Relaxed structures: Sc2TaRh9

One point defect at a time was put into Sc2TaRh9: Rh vacancy (site 1 of 4); Ta vacancy. The perfect cell has 48 atoms. Its lattice was held, and the atoms relaxed.

A neutral Rh vacancy (site 1 of 4) in Sc2TaRh9 (P4/mmm), 48-atom cell, relaxed in r2SCAN:
{"group": "I4/mmm", "cell": {"a": 7.769, "c": 23.34}, "sites": [["Rh", "2a", 0, 0, 0], ["Rh", "4c", 0, 0.5, 0], ["Rh", "4e", 0, 0, 0.1673], ["Rh", "4e", 0, 0, 0.335], ["Rh", "8g", 0, 0.5, 0.1643], ["Rh", "16n", 0, 0.244, 0.421], ["Rh", "16n", 0, 0.249, 0.0803], ["Rh", "16n", 0, 0.251, 0.2507], ["Sc", "16m", 0.249, 0.249, 0.1663], ["Ta", "8h", 0.2486, 0.2486, 0.5]]}

A neutral Rh vacancy (site 1 of 4) in Sc2TaRh9 (P4/mmm), 48-atom cell, relaxed in PBEsol:
{"group": "I4/mmm", "cell": {"a": 7.723, "c": 23.211}, "sites": [["Rh", "2a", 0, 0, 0], ["Rh", "4c", 0, 0.5, 0], ["Rh", "4e", 0, 0, 0.1673], ["Rh", "4e", 0, 0, 0.3347], ["Rh", "8g", 0, 0.5, 0.1644], ["Rh", "16n", 0, 0.2445, 0.4204], ["Rh", "16n", 0, 0.249, 0.0805], ["Rh", "16n", 0, 0.2511, 0.2506], ["Sc", "16m", 0.249, 0.249, 0.1664], ["Ta", "8h", 0.2479, 0.2479, 0.5]]}

A neutral Ta vacancy in Sc2TaRh9 (P4/mmm), 48-atom cell, relaxed in r2SCAN:
{"group": "I4/mmm", "cell": {"a": 7.769, "c": 23.34}, "sites": [["Rh", "8h", 0.2489, 0.2489, 0], ["Rh", "16m", 0.2496, 0.2496, 0.1658], ["Rh", "16n", 0, 0.2448, 0.0787], ["Rh", "16n", 0, 0.2501, 0.4194], ["Rh", "16n", 0, 0.2517, 0.2503], ["Sc", "4e", 0, 0, 0.1679], ["Sc", "4e", 0, 0, 0.3327], ["Sc", "8g", 0, 0.5, 0.164], ["Ta", "2b", 0, 0, 0.5], ["Ta", "4c", 0, 0.5, 0]]}

A neutral Ta vacancy in Sc2TaRh9 (P4/mmm), 48-atom cell, relaxed in PBEsol:
{"group": "I4/mmm", "cell": {"a": 7.723, "c": 23.211}, "sites": [["Rh", "8h", 0.2485, 0.2485, 0], ["Rh", "16m", 0.2497, 0.2497, 0.1658], ["Rh", "16n", 0, 0.2443, 0.0789], ["Rh", "16n", 0, 0.2502, 0.4192], ["Rh", "16n", 0, 0.2516, 0.2503], ["Sc", "4e", 0, 0, 0.1679], ["Sc", "4e", 0, 0, 0.3328], ["Sc", "8g", 0, 0.5, 0.1642], ["Ta", "2b", 0, 0, 0.5], ["Ta", "4c", 0, 0.5, 0]]}
